Relaxed structures from a DFT study of an adlayer of CH3O on Si-terminated tetragonal WSi2(112)

They can include metastable forms and reference structures, such as a clean host or a free molecule. Learned potentials proposed many of the starting structures, and made any amorphous part.

A slab (CH3OSi60W24), relaxed in rev-vdW-DF2 with the first 48 atoms held:
89
Lattice="12.8777 0 0 -3.2607 9.6582 0 0 0 25" pbc="T T F"
Si 3.079 3.092 6
Si 9.518 3.092 6
Si -0.154 6.311 6
Si 6.285 6.311 6
Si 3.051 9.531 6
Si 9.49 9.531 6
Si 5.51 2.3 6.67
Si 11.949 2.3 6.67
Si 2.276 5.519 6.67
Si 8.715 5.519 6.67
Si -0.957 8.739 6.67
Si 5.482 8.739 6.67
W 1.479 1.485 7.322
W 7.918 1.485 7.322
W 4.685 4.705 7.322
W 11.124 4.705 7.322
W 1.451 7.924 7.322
W 7.89 7.924 7.322
Si 3.887 0.671 7.973
Si 10.326 0.671 7.973
Si 0.654 3.89 7.973
Si 7.093 3.89 7.973
Si 3.86 7.109 7.973
Si 10.299 7.109 7.973
Si 3.085 3.098 8.643
Si 9.524 3.098 8.643
Si -0.148 6.317 8.643
Si 6.29 6.317 8.643
Si 3.057 9.537 8.643
Si 9.496 9.537 8.643
W 5.493 2.283 9.294
W 11.932 2.283 9.294
W 2.26 5.503 9.294
W 8.699 5.503 9.294
W -0.973 8.722 9.294
W 5.465 8.722 9.294
Si 1.462 1.468 9.946
Si 7.901 1.468 9.946
Si 4.668 4.688 9.946
Si 11.107 4.688 9.946
Si 1.435 7.907 9.946
Si 7.874 7.907 9.946
Si 3.893 0.676 10.616
Si 10.332 0.676 10.616
Si 0.66 3.896 10.616
Si 7.099 3.896 10.616
Si 3.866 7.115 10.616
Si 10.304 7.115 10.616
W 3.079 3.091 11.27
W 9.512 3.094 11.266
W -0.156 6.309 11.27
W 6.283 6.309 11.271
W 3.049 9.528 11.272
W 9.495 9.525 11.263
Si 5.504 2.3 11.877
Si 11.95 2.301 11.873
Si 2.269 5.52 11.877
Si 8.71 5.52 11.875
Si -0.965 8.739 11.878
Si 5.48 8.737 11.869
Si 7.907 1.45 12.772
Si 1.461 1.455 12.769
Si 4.674 4.675 12.76
Si 11.104 4.675 12.759
Si 1.435 7.892 12.758
Si 7.871 7.899 12.792
W 3.917 0.702 13.176
W 10.354 0.696 13.165
W 0.682 3.921 13.182
W 7.123 3.92 13.18
W 3.888 7.144 13.175
W 10.327 7.138 13.176
Si 3.086 3.045 13.885
Si 9.52 3.047 13.881
Si -0.149 6.266 13.886
Si 6.28 6.287 13.877
Si 3.055 9.476 13.885
Si 9.492 9.493 13.881
Si 5.73 2.194 14.376
Si 12.076 2.245 14.363
Si 2.494 5.432 14.369
Si 8.87 5.464 14.375
Si -0.757 8.649 14.379
Si 5.667 8.71 14.496
O 5.624 8.756 16.15
H 3.801 7.928 16.76
H 5.214 6.832 16.865
C 4.879 7.876 16.992
H 5.047 8.188 18.03

A slab (CH3OSi60W24), relaxed in rev-vdW-DF2 with the first 48 atoms held:
89
Lattice="12.8777 0 0 -3.2607 9.6582 0 0 0 25" pbc="T T F"
Si 3.079 3.092 6
Si 9.518 3.092 6
Si -0.154 6.311 6
Si 6.285 6.311 6
Si 3.051 9.531 6
Si 9.49 9.531 6
Si 5.51 2.3 6.67
Si 11.949 2.3 6.67
Si 2.276 5.519 6.67
Si 8.715 5.519 6.67
Si -0.957 8.739 6.67
Si 5.482 8.739 6.67
W 1.479 1.485 7.322
W 7.918 1.485 7.322
W 4.685 4.705 7.322
W 11.124 4.705 7.322
W 1.451 7.924 7.322
W 7.89 7.924 7.322
Si 3.887 0.671 7.973
Si 10.326 0.671 7.973
Si 0.654 3.89 7.973
Si 7.093 3.89 7.973
Si 3.86 7.109 7.973
Si 10.299 7.109 7.973
Si 3.085 3.098 8.643
Si 9.524 3.098 8.643
Si -0.148 6.317 8.643
Si 6.29 6.317 8.643
Si 3.057 9.537 8.643
Si 9.496 9.537 8.643
W 5.493 2.283 9.294
W 11.932 2.283 9.294
W 2.26 5.503 9.294
W 8.699 5.503 9.294
W -0.973 8.722 9.294
W 5.465 8.722 9.294
Si 1.462 1.468 9.946
Si 7.901 1.468 9.946
Si 4.668 4.688 9.946
Si 11.107 4.688 9.946
Si 1.435 7.907 9.946
Si 7.874 7.907 9.946
Si 3.893 0.676 10.616
Si 10.332 0.676 10.616
Si 0.66 3.896 10.616
Si 7.099 3.896 10.616
Si 3.866 7.115 10.616
Si 10.304 7.115 10.616
W 3.079 3.091 11.27
W 9.512 3.095 11.266
W -0.156 6.309 11.27
W 6.283 6.309 11.27
W 3.049 9.528 11.271
W 9.495 9.525 11.263
Si 5.505 2.299 11.878
Si 11.95 2.3 11.876
Si 2.268 5.519 11.877
Si 8.709 5.52 11.875
Si -0.965 8.739 11.878
Si 5.48 8.74 11.867
Si 7.907 1.447 12.774
Si 1.461 1.455 12.77
Si 4.674 4.673 12.761
Si 11.105 4.675 12.758
Si 1.435 7.892 12.758
Si 7.869 7.898 12.793
W 3.918 0.702 13.176
W 10.354 0.696 13.163
W 0.683 3.922 13.182
W 7.123 3.921 13.181
W 3.89 7.145 13.177
W 10.326 7.139 13.176
Si 3.087 3.045 13.885
Si 9.521 3.046 13.881
Si -0.149 6.267 13.887
Si 6.282 6.283 13.877
Si 3.055 9.472 13.887
Si 9.493 9.494 13.88
Si 5.731 2.191 14.377
Si 12.075 2.246 14.367
Si 2.495 5.433 14.368
Si 8.874 5.462 14.375
Si -0.757 8.65 14.378
Si 5.671 8.676 14.489
O 5.56 8.643 16.144
H 10.15 0.531 16.65
C 9.225 0.048 17.008
H 8.43 0.809 17.074
H 6.139 9.278 18.004

A slab (CH3OSi60W24), relaxed in rev-vdW-DF2 with the first 48 atoms held:
89
Lattice="12.8777 0 0 -3.2607 9.6582 0 0 0 25" pbc="T T F"
Si 3.079 3.092 6
Si 9.518 3.092 6
Si -0.154 6.311 6
Si 6.285 6.311 6
Si 3.051 9.531 6
Si 9.49 9.531 6
Si 5.51 2.3 6.67
Si 11.949 2.3 6.67
Si 2.276 5.519 6.67
Si 8.715 5.519 6.67
Si -0.957 8.739 6.67
Si 5.482 8.739 6.67
W 1.479 1.485 7.322
W 7.918 1.485 7.322
W 4.685 4.705 7.322
W 11.124 4.705 7.322
W 1.451 7.924 7.322
W 7.89 7.924 7.322
Si 3.887 0.671 7.973
Si 10.326 0.671 7.973
Si 0.654 3.89 7.973
Si 7.093 3.89 7.973
Si 3.86 7.109 7.973
Si 10.299 7.109 7.973
Si 3.085 3.098 8.643
Si 9.524 3.098 8.643
Si -0.148 6.317 8.643
Si 6.29 6.317 8.643
Si 3.057 9.537 8.643
Si 9.496 9.537 8.643
W 5.493 2.283 9.294
W 11.932 2.283 9.294
W 2.26 5.503 9.294
W 8.699 5.503 9.294
W -0.973 8.722 9.294
W 5.465 8.722 9.294
Si 1.462 1.468 9.946
Si 7.901 1.468 9.946
Si 4.668 4.688 9.946
Si 11.107 4.688 9.946
Si 1.435 7.907 9.946
Si 7.874 7.907 9.946
Si 3.893 0.676 10.616
Si 10.332 0.676 10.616
Si 0.66 3.896 10.616
Si 7.099 3.896 10.616
Si 3.866 7.115 10.616
Si 10.304 7.115 10.616
W 3.079 3.091 11.27
W 9.512 3.094 11.265
W -0.156 6.309 11.271
W 6.283 6.309 11.271
W 3.049 9.528 11.272
W 9.495 9.525 11.263
Si 5.504 2.299 11.877
Si 11.95 2.301 11.873
Si 2.269 5.519 11.878
Si 8.709 5.521 11.875
Si -0.965 8.739 11.878
Si 5.481 8.736 11.868
Si 1.461 1.454 12.769
Si 7.907 1.45 12.771
Si 4.675 4.674 12.761
Si 11.104 4.674 12.759
Si 1.435 7.892 12.757
Si 7.869 7.899 12.795
W 3.918 0.701 13.177
W 10.353 0.696 13.165
W 0.682 3.921 13.183
W 7.123 3.92 13.179
W 3.889 7.143 13.174
W 10.326 7.139 13.176
Si 3.086 3.045 13.885
Si 9.519 3.046 13.882
Si -0.15 6.267 13.886
Si 6.28 6.287 13.878
Si 3.056 9.476 13.885
Si 9.491 9.493 13.88
Si 5.729 2.195 14.376
Si 12.079 2.241 14.363
Si 2.494 5.434 14.369
Si 8.875 5.459 14.374
Si -0.759 8.65 14.379
Si 5.663 8.713 14.496
O 5.627 8.755 16.151
H 5.201 6.819 16.822
H 3.81 7.946 16.801
C 4.893 7.866 16.992
H 5.104 8.143 18.033

A slab (CH3OSi60W24), relaxed in rev-vdW-DF2 with the first 48 atoms held:
89
Lattice="12.8777 0 0 -3.2607 9.6582 0 0 0 25" pbc="T T F"
Si 3.079 3.092 6
Si 9.518 3.092 6
Si -0.154 6.311 6
Si 6.285 6.311 6
Si 3.051 9.531 6
Si 9.49 9.531 6
Si 5.51 2.3 6.67
Si 11.949 2.3 6.67
Si 2.276 5.519 6.67
Si 8.715 5.519 6.67
Si -0.957 8.739 6.67
Si 5.482 8.739 6.67
W 1.479 1.485 7.322
W 7.918 1.485 7.322
W 4.685 4.705 7.322
W 11.124 4.705 7.322
W 1.451 7.924 7.322
W 7.89 7.924 7.322
Si 3.887 0.671 7.973
Si 10.326 0.671 7.973
Si 0.654 3.89 7.973
Si 7.093 3.89 7.973
Si 3.86 7.109 7.973
Si 10.299 7.109 7.973
Si 3.085 3.098 8.643
Si 9.524 3.098 8.643
Si -0.148 6.317 8.643
Si 6.29 6.317 8.643
Si 3.057 9.537 8.643
Si 9.496 9.537 8.643
W 5.493 2.283 9.294
W 11.932 2.283 9.294
W 2.26 5.503 9.294
W 8.699 5.503 9.294
W -0.973 8.722 9.294
W 5.465 8.722 9.294
Si 1.462 1.468 9.946
Si 7.901 1.468 9.946
Si 4.668 4.688 9.946
Si 11.107 4.688 9.946
Si 1.435 7.907 9.946
Si 7.874 7.907 9.946
Si 3.893 0.676 10.616
Si 10.332 0.676 10.616
Si 0.66 3.896 10.616
Si 7.099 3.896 10.616
Si 3.866 7.115 10.616
Si 10.304 7.115 10.616
W 3.077 3.09 11.271
W 9.522 3.086 11.263
W -0.154 6.31 11.27
W 6.279 6.314 11.266
W 3.05 9.529 11.271
W 9.488 9.529 11.27
Si 5.507 2.302 11.868
Si 11.94 2.301 11.878
Si 2.271 5.518 11.878
Si 8.717 5.519 11.876
Si -0.965 8.738 11.877
Si 5.476 8.739 11.876
Si 1.463 1.453 12.757
Si 7.898 1.46 12.791
Si 4.674 4.667 12.774
Si 11.105 4.674 12.771
Si 1.441 7.893 12.761
Si 7.872 7.895 12.757
W 3.916 0.705 13.176
W 10.354 0.7 13.176
W 0.685 3.921 13.176
W 7.121 3.915 13.162
W 3.89 7.141 13.182
W 10.327 7.141 13.182
Si 3.084 3.032 13.887
Si 9.52 3.055 13.88
Si -0.147 6.265 13.885
Si 6.288 6.266 13.88
Si 3.048 9.501 13.878
Si 9.496 9.486 13.887
Si -0.728 2.209 14.377
Si 2.499 5.41 14.377
Si 8.841 5.465 14.368
Si -0.739 8.652 14.369
Si 5.644 8.68 14.375
Si 5.707 2.228 14.487
O 5.595 2.207 16.142
H 6.75 3.887 16.648
C 5.853 3.337 16.98
H 4.991 4.024 16.971
H 6.01 2.965 18.001

A slab (CH3OSi60W24), relaxed in rev-vdW-DF2 with the first 48 atoms held:
89
Lattice="12.8777 0 0 -3.2607 9.6582 0 0 0 25" pbc="T T F"
Si 3.079 3.092 6
Si 9.518 3.092 6
Si -0.154 6.311 6
Si 6.285 6.311 6
Si 3.051 9.531 6
Si 9.49 9.531 6
Si 5.51 2.3 6.67
Si 11.949 2.3 6.67
Si 2.276 5.519 6.67
Si 8.715 5.519 6.67
Si -0.957 8.739 6.67
Si 5.482 8.739 6.67
W 1.479 1.485 7.322
W 7.918 1.485 7.322
W 4.685 4.705 7.322
W 11.124 4.705 7.322
W 1.451 7.924 7.322
W 7.89 7.924 7.322
Si 3.887 0.671 7.973
Si 10.326 0.671 7.973
Si 0.654 3.89 7.973
Si 7.093 3.89 7.973
Si 3.86 7.109 7.973
Si 10.299 7.109 7.973
Si 3.085 3.098 8.643
Si 9.524 3.098 8.643
Si -0.148 6.317 8.643
Si 6.29 6.317 8.643
Si 3.057 9.537 8.643
Si 9.496 9.537 8.643
W 5.493 2.283 9.294
W 11.932 2.283 9.294
W 2.26 5.503 9.294
W 8.699 5.503 9.294
W -0.973 8.722 9.294
W 5.465 8.722 9.294
Si 1.462 1.468 9.946
Si 7.901 1.468 9.946
Si 4.668 4.688 9.946
Si 11.107 4.688 9.946
Si 1.435 7.907 9.946
Si 7.874 7.907 9.946
Si 3.893 0.676 10.616
Si 10.332 0.676 10.616
Si 0.66 3.896 10.616
Si 7.099 3.896 10.616
Si 3.866 7.115 10.616
Si 10.304 7.115 10.616
W 3.079 3.091 11.27
W 9.512 3.094 11.265
W -0.156 6.309 11.27
W 6.283 6.309 11.271
W 3.049 9.528 11.272
W 9.495 9.525 11.263
Si 5.504 2.299 11.878
Si 11.95 2.301 11.873
Si 2.269 5.519 11.878
Si 8.709 5.52 11.875
Si -0.965 8.739 11.878
Si 5.481 8.737 11.868
Si 1.461 1.455 12.769
Si 7.907 1.45 12.772
Si 4.675 4.675 12.761
Si 11.104 4.675 12.76
Si 1.435 7.892 12.758
Si 7.87 7.899 12.794
W 3.918 0.702 13.177
W 10.353 0.696 13.165
W 0.682 3.921 13.183
W 7.123 3.92 13.18
W 3.889 7.144 13.175
W 10.326 7.139 13.176
Si 3.086 3.046 13.885
Si 9.519 3.047 13.881
Si -0.15 6.268 13.886
Si 6.281 6.287 13.877
Si 3.056 9.477 13.885
Si 9.492 9.493 13.88
Si 5.727 2.196 14.376
Si 12.076 2.244 14.364
Si 2.491 5.435 14.369
Si 8.871 5.463 14.375
Si -0.762 8.652 14.379
Si 5.662 8.714 14.496
O 5.626 8.758 16.15
H 5.186 6.827 16.829
H 3.802 7.964 16.799
C 4.885 7.876 16.993
H 5.095 8.157 18.033

A slab (C3H9O3Si60W24), relaxed in rev-vdW-DF2 with the first 48 atoms held:
99
Lattice="12.8777 0 0 -3.2607 9.6582 0 0 0 25" pbc="T T F"
Si 3.079 3.092 6
Si 9.518 3.092 6
Si -0.154 6.311 6
Si 6.285 6.311 6
Si 3.051 9.531 6
Si 9.49 9.531 6
Si 5.51 2.3 6.67
Si 11.949 2.3 6.67
Si 2.276 5.519 6.67
Si 8.715 5.519 6.67
Si -0.957 8.739 6.67
Si 5.482 8.739 6.67
W 1.479 1.485 7.322
W 7.918 1.485 7.322
W 4.685 4.705 7.322
W 11.124 4.705 7.322
W 1.451 7.924 7.322
W 7.89 7.924 7.322
Si 3.887 0.671 7.973
Si 10.326 0.671 7.973
Si 0.654 3.89 7.973
Si 7.093 3.89 7.973
Si 3.86 7.109 7.973
Si 10.299 7.109 7.973
Si 3.085 3.098 8.643
Si 9.524 3.098 8.643
Si -0.148 6.317 8.643
Si 6.29 6.317 8.643
Si 3.057 9.537 8.643
Si 9.496 9.537 8.643
W 5.493 2.283 9.294
W 11.932 2.283 9.294
W 2.26 5.503 9.294
W 8.699 5.503 9.294
W -0.973 8.722 9.294
W 5.465 8.722 9.294
Si 1.462 1.468 9.946
Si 7.901 1.468 9.946
Si 4.668 4.688 9.946
Si 11.107 4.688 9.946
Si 1.435 7.907 9.946
Si 7.874 7.907 9.946
Si 3.893 0.676 10.616
Si 10.332 0.676 10.616
Si 0.66 3.896 10.616
Si 7.099 3.896 10.616
Si 3.866 7.115 10.616
Si 10.304 7.115 10.616
W 3.073 3.097 11.268
W 9.525 3.088 11.264
W -0.147 6.307 11.264
W 6.279 6.317 11.268
W 3.059 9.527 11.264
W 9.484 9.536 11.268
Si 5.513 2.3 11.874
Si 11.939 2.302 11.873
Si 2.266 5.521 11.873
Si 8.719 5.519 11.874
Si -0.953 8.739 11.874
Si 5.472 8.741 11.873
Si 1.465 1.453 12.759
Si 7.895 1.462 12.79
Si 4.671 4.673 12.758
Si 11.101 4.681 12.79
Si 1.429 7.901 12.79
Si 7.877 7.892 12.758
W 3.911 0.696 13.145
W 7.117 3.916 13.145
W 10.323 7.135 13.145
W 10.353 0.696 13.182
W 0.681 3.916 13.182
W 3.886 7.135 13.182
Si 3.084 3.026 13.882
Si 9.489 3.072 13.874
Si 6.289 6.246 13.882
Si -0.183 6.291 13.873
Si 3.023 9.51 13.874
Si 9.496 9.465 13.883
Si 12.112 2.22 14.358
Si 2.441 5.439 14.358
Si 5.646 8.659 14.358
Si 5.648 2.318 14.496
Si 8.852 5.539 14.496
Si -0.818 8.757 14.496
O 5.618 2.326 16.154
O 8.819 5.547 16.154
O -0.848 8.763 16.154
H 3.749 1.575 16.737
H 6.951 4.784 16.724
H 5.091 0.4 16.792
H 8.302 3.621 16.799
H -1.414 6.838 16.764
H 10.154 8.051 16.762
C 4.821 1.456 16.963
C 8.022 4.676 16.961
C -1.65 7.897 16.962
H 5.009 1.717 18.013
H 8.198 4.945 18.011
H -1.433 8.131 18.013

A slab (C3H9O3Si60W24), relaxed in rev-vdW-DF2 with the first 48 atoms held:
99
Lattice="12.8777 0 0 -3.2607 9.6582 0 0 0 25" pbc="T T F"
Si 3.079 3.092 6
Si 9.518 3.092 6
Si -0.154 6.311 6
Si 6.285 6.311 6
Si 3.051 9.531 6
Si 9.49 9.531 6
Si 5.51 2.3 6.67
Si 11.949 2.3 6.67
Si 2.276 5.519 6.67
Si 8.715 5.519 6.67
Si -0.957 8.739 6.67
Si 5.482 8.739 6.67
W 1.479 1.485 7.322
W 7.918 1.485 7.322
W 4.685 4.705 7.322
W 11.124 4.705 7.322
W 1.451 7.924 7.322
W 7.89 7.924 7.322
Si 3.887 0.671 7.973
Si 10.326 0.671 7.973
Si 0.654 3.89 7.973
Si 7.093 3.89 7.973
Si 3.86 7.109 7.973
Si 10.299 7.109 7.973
Si 3.085 3.098 8.643
Si 9.524 3.098 8.643
Si -0.148 6.317 8.643
Si 6.29 6.317 8.643
Si 3.057 9.537 8.643
Si 9.496 9.537 8.643
W 5.493 2.283 9.294
W 11.932 2.283 9.294
W 2.26 5.503 9.294
W 8.699 5.503 9.294
W -0.973 8.722 9.294
W 5.465 8.722 9.294
Si 1.462 1.468 9.946
Si 7.901 1.468 9.946
Si 4.668 4.688 9.946
Si 11.107 4.688 9.946
Si 1.435 7.907 9.946
Si 7.874 7.907 9.946
Si 3.893 0.676 10.616
Si 10.332 0.676 10.616
Si 0.66 3.896 10.616
Si 7.099 3.896 10.616
Si 3.866 7.115 10.616
Si 10.304 7.115 10.616
W 3.076 3.094 11.259
W 9.514 3.097 11.263
W -0.156 6.311 11.269
W 6.291 6.308 11.267
W 3.053 9.536 11.261
W 9.494 9.528 11.262
Si 5.511 2.302 11.866
Si 11.95 2.305 11.871
Si 2.276 5.517 11.869
Si 8.714 5.513 11.873
Si -0.964 8.74 11.867
Si 5.48 8.74 11.869
Si 1.461 1.454 12.79
Si 7.899 1.46 12.781
Si 4.654 4.681 12.779
Si 11.098 4.679 12.775
Si 1.428 7.896 12.795
Si 7.858 7.905 12.782
W 3.881 7.131 13.148
W 3.913 0.691 13.167
W 10.351 0.694 13.16
W 0.685 3.919 13.174
W 7.117 3.917 13.189
W 10.324 7.137 13.174
Si 3.056 3.078 13.866
Si 9.507 3.067 13.878
Si -0.166 6.282 13.87
Si 6.235 6.3 13.88
Si 3.036 9.484 13.873
Si 9.476 9.495 13.874
Si 5.545 2.305 14.345
Si 12.04 2.29 14.351
Si 8.728 5.608 14.36
Si 2.364 5.595 14.5
Si -0.819 8.734 14.491
Si 5.542 8.805 14.489
O -0.85 8.776 16.148
O 5.541 8.819 16.145
O 2.35 5.577 16.16
H 1.788 3.67 16.812
H 0.47 4.878 16.759
H -1.464 6.874 16.777
H 4.843 6.947 16.779
H -2.726 8.143 16.824
H 3.625 8.252 16.778
C 1.542 4.732 16.978
C -1.653 7.942 16.983
C 4.687 8.021 16.969
H 1.74 4.994 18.026
H -1.39 8.164 18.026
H 4.93 8.251 18.015

A slab (C3H9O3Si60W24), relaxed in rev-vdW-DF2 with the first 48 atoms held:
99
Lattice="12.8777 0 0 -3.2607 9.6582 0 0 0 25" pbc="T T F"
Si 3.079 3.092 6
Si 9.518 3.092 6
Si -0.154 6.311 6
Si 6.285 6.311 6
Si 3.051 9.531 6
Si 9.49 9.531 6
Si 5.51 2.3 6.67
Si 11.949 2.3 6.67
Si 2.276 5.519 6.67
Si 8.715 5.519 6.67
Si -0.957 8.739 6.67
Si 5.482 8.739 6.67
W 1.479 1.485 7.322
W 7.918 1.485 7.322
W 4.685 4.705 7.322
W 11.124 4.705 7.322
W 1.451 7.924 7.322
W 7.89 7.924 7.322
Si 3.887 0.671 7.973
Si 10.326 0.671 7.973
Si 0.654 3.89 7.973
Si 7.093 3.89 7.973
Si 3.86 7.109 7.973
Si 10.299 7.109 7.973
Si 3.085 3.098 8.643
Si 9.524 3.098 8.643
Si -0.148 6.317 8.643
Si 6.29 6.317 8.643
Si 3.057 9.537 8.643
Si 9.496 9.537 8.643
W 5.493 2.283 9.294
W 11.932 2.283 9.294
W 2.26 5.503 9.294
W 8.699 5.503 9.294
W -0.973 8.722 9.294
W 5.465 8.722 9.294
Si 1.462 1.468 9.946
Si 7.901 1.468 9.946
Si 4.668 4.688 9.946
Si 11.107 4.688 9.946
Si 1.435 7.907 9.946
Si 7.874 7.907 9.946
Si 3.893 0.676 10.616
Si 10.332 0.676 10.616
Si 0.66 3.896 10.616
Si 7.099 3.896 10.616
Si 3.866 7.115 10.616
Si 10.304 7.115 10.616
W 3.073 3.098 11.268
W 9.525 3.087 11.263
W -0.147 6.307 11.263
W 6.279 6.317 11.268
W 3.059 9.526 11.264
W 9.484 9.536 11.268
Si 5.51 2.303 11.872
Si 11.939 2.301 11.873
Si 2.267 5.521 11.873
Si 8.716 5.522 11.872
Si -0.956 8.741 11.872
Si 5.473 8.74 11.873
Si 1.469 1.448 12.76
Si 7.896 1.46 12.786
Si 4.674 4.668 12.76
Si 11.102 4.679 12.786
Si 1.43 7.898 12.786
Si 7.88 7.887 12.76
W 3.915 0.695 13.145
W 7.12 3.915 13.145
W 10.326 7.134 13.145
W 10.353 0.697 13.184
W 0.681 3.916 13.184
W 3.887 7.136 13.184
Si 3.088 3.015 13.887
Si 9.494 3.062 13.873
Si 6.294 6.235 13.887
Si -0.178 6.281 13.873
Si 3.028 9.501 13.873
Si 9.5 9.454 13.887
Si -0.742 2.201 14.357
Si 2.465 5.42 14.357
Si 5.67 8.639 14.357
Si 5.683 2.257 14.486
Si 8.89 5.476 14.486
Si -0.783 8.696 14.486
O 5.578 2.198 16.145
O 8.786 5.415 16.145
O -0.887 8.636 16.145
H 6.87 3.785 16.648
H 10.085 6.997 16.647
H 3.662 0.567 16.652
C 2.741 0.07 16.998
H 1.926 0.813 17.035
C 5.95 3.29 16.997
H 5.136 4.034 17.034
C 9.167 6.502 17
H 8.354 7.246 17.048
H 6.112 2.883 18.004
H 9.336 6.088 18.003
H -0.359 9.32 18.005

A slab (C3H9O3Si60W24), relaxed in rev-vdW-DF2 with the first 48 atoms held:
99
Lattice="12.8777 0 0 -3.2607 9.6582 0 0 0 25" pbc="T T F"
Si 3.079 3.092 6
Si 9.518 3.092 6
Si -0.154 6.311 6
Si 6.285 6.311 6
Si 3.051 9.531 6
Si 9.49 9.531 6
Si 5.51 2.3 6.67
Si 11.949 2.3 6.67
Si 2.276 5.519 6.67
Si 8.715 5.519 6.67
Si -0.957 8.739 6.67
Si 5.482 8.739 6.67
W 1.479 1.485 7.322
W 7.918 1.485 7.322
W 4.685 4.705 7.322
W 11.124 4.705 7.322
W 1.451 7.924 7.322
W 7.89 7.924 7.322
Si 3.887 0.671 7.973
Si 10.326 0.671 7.973
Si 0.654 3.89 7.973
Si 7.093 3.89 7.973
Si 3.86 7.109 7.973
Si 10.299 7.109 7.973
Si 3.085 3.098 8.643
Si 9.524 3.098 8.643
Si -0.148 6.317 8.643
Si 6.29 6.317 8.643
Si 3.057 9.537 8.643
Si 9.496 9.537 8.643
W 5.493 2.283 9.294
W 11.932 2.283 9.294
W 2.26 5.503 9.294
W 8.699 5.503 9.294
W -0.973 8.722 9.294
W 5.465 8.722 9.294
Si 1.462 1.468 9.946
Si 7.901 1.468 9.946
Si 4.668 4.688 9.946
Si 11.107 4.688 9.946
Si 1.435 7.907 9.946
Si 7.874 7.907 9.946
Si 3.893 0.676 10.616
Si 10.332 0.676 10.616
Si 0.66 3.896 10.616
Si 7.099 3.896 10.616
Si 3.866 7.115 10.616
Si 10.304 7.115 10.616
W 3.081 3.088 11.261
W 9.524 3.09 11.265
W -0.152 6.313 11.258
W 6.281 6.319 11.267
W 3.052 9.528 11.268
W 9.486 9.533 11.262
Si 5.506 2.299 11.873
Si 11.946 2.297 11.865
Si 2.274 5.524 11.871
Si 8.717 5.52 11.869
Si -0.953 8.739 11.87
Si 5.475 8.742 11.869
Si 1.447 1.462 12.787
Si 7.892 1.459 12.785
Si 4.665 4.671 12.772
Si 11.1 4.679 12.806
Si 1.43 7.899 12.774
Si 7.878 7.891 12.769
W 7.116 3.912 13.146
W 3.913 0.701 13.174
W 10.354 0.701 13.179
W 0.676 3.91 13.163
W 3.89 7.135 13.185
W 10.324 7.133 13.164
Si 3.072 3.044 13.874
Si 9.484 3.066 13.872
Si 6.283 6.248 13.879
Si -0.169 6.28 13.873
Si 3.039 9.511 13.874
Si 9.466 9.509 13.873
Si 5.643 8.685 14.345
Si 2.396 5.457 14.354
Si -0.922 8.775 14.35
Si 5.671 2.31 14.502
Si 12.014 2.364 14.49
Si 8.83 5.531 14.49
O 12.02 2.37 16.147
O 8.817 5.558 16.146
O 5.622 2.328 16.161
H 10.156 1.619 16.738
H 5.083 0.407 16.797
H 3.756 1.609 16.78
H 8.267 3.641 16.791
H 6.949 4.843 16.776
H 11.524 0.471 16.87
C 4.832 1.466 16.98
C 11.228 1.528 16.984
C 8.025 4.702 16.973
H 5.044 1.715 18.029
H 11.393 1.843 18.023
H 8.246 4.955 18.018

A slab (C6H18O6Si60W24), relaxed in rev-vdW-DF2 with the first 48 atoms held:
114
Lattice="12.8777 0 0 -3.2607 9.6582 0 0 0 25" pbc="T T F"
Si 3.079 3.092 6
Si 9.518 3.092 6
Si -0.154 6.311 6
Si 6.285 6.311 6
Si 3.051 9.531 6
Si 9.49 9.531 6
Si 5.51 2.3 6.67
Si 11.949 2.3 6.67
Si 2.276 5.519 6.67
Si 8.715 5.519 6.67
Si -0.957 8.739 6.67
Si 5.482 8.739 6.67
W 1.479 1.485 7.322
W 7.918 1.485 7.322
W 4.685 4.705 7.322
W 11.124 4.705 7.322
W 1.451 7.924 7.322
W 7.89 7.924 7.322
Si 3.887 0.671 7.973
Si 10.326 0.671 7.973
Si 0.654 3.89 7.973
Si 7.093 3.89 7.973
Si 3.86 7.109 7.973
Si 10.299 7.109 7.973
Si 3.085 3.098 8.643
Si 9.524 3.098 8.643
Si -0.148 6.317 8.643
Si 6.29 6.317 8.643
Si 3.057 9.537 8.643
Si 9.496 9.537 8.643
W 5.493 2.283 9.294
W 11.932 2.283 9.294
W 2.26 5.503 9.294
W 8.699 5.503 9.294
W -0.973 8.722 9.294
W 5.465 8.722 9.294
Si 1.462 1.468 9.946
Si 7.901 1.468 9.946
Si 4.668 4.688 9.946
Si 11.107 4.688 9.946
Si 1.435 7.907 9.946
Si 7.874 7.907 9.946
Si 3.893 0.676 10.616
Si 10.332 0.676 10.616
Si 0.66 3.896 10.616
Si 7.099 3.896 10.616
Si 3.866 7.115 10.616
Si 10.304 7.115 10.616
W 3.083 3.097 11.257
W 9.522 3.097 11.257
W -0.151 6.316 11.257
W 6.288 6.316 11.257
W 3.055 9.536 11.257
W 9.494 9.536 11.257
Si 5.51 2.303 11.879
Si 11.949 2.303 11.879
Si 2.277 5.522 11.879
Si 8.716 5.522 11.879
Si -0.956 8.741 11.879
Si 5.483 8.741 11.879
Si 1.45 1.458 12.791
Si 7.89 1.459 12.79
Si 4.656 4.678 12.79
Si 11.095 4.678 12.791
Si 1.423 7.897 12.79
Si 7.862 7.897 12.79
W 3.909 0.694 13.147
W 10.348 0.694 13.147
W 0.676 3.913 13.147
W 7.114 3.913 13.147
W 3.881 7.133 13.147
W 10.32 7.132 13.147
Si 3.037 3.05 13.867
Si 9.476 3.05 13.867
Si -0.196 6.269 13.867
Si 6.242 6.269 13.867
Si 3.009 9.489 13.866
Si 9.448 9.488 13.867
Si 5.578 2.363 14.493
Si 12.018 2.362 14.493
Si 2.346 5.581 14.493
Si 8.782 5.584 14.493
Si -0.886 8.8 14.493
Si 5.549 8.803 14.493
O 5.565 2.349 16.154
O 12.006 2.349 16.153
O 2.335 5.566 16.154
O 8.767 5.574 16.154
O -0.897 8.786 16.153
O 5.534 8.792 16.154
H 3.681 1.635 16.738
H 10.123 1.631 16.737
H 0.453 4.848 16.741
H 6.879 4.867 16.735
H 3.646 8.083 16.733
H 10.099 8.067 16.741
H 4.993 0.429 16.771
H 11.44 0.429 16.776
H 1.768 3.644 16.769
H 8.189 3.658 16.777
H -1.463 6.864 16.771
H 4.957 6.875 16.776
C 4.752 1.49 16.956
C 11.195 1.489 16.957
C 1.525 4.704 16.956
C 7.95 4.72 16.957
C -1.707 7.924 16.957
C 4.717 7.937 16.956
H 4.951 1.733 18.009
H 11.391 1.737 18.01
H 1.727 4.946 18.009
H 8.145 4.968 18.01
H -1.506 8.167 18.01
H 4.912 8.184 18.009
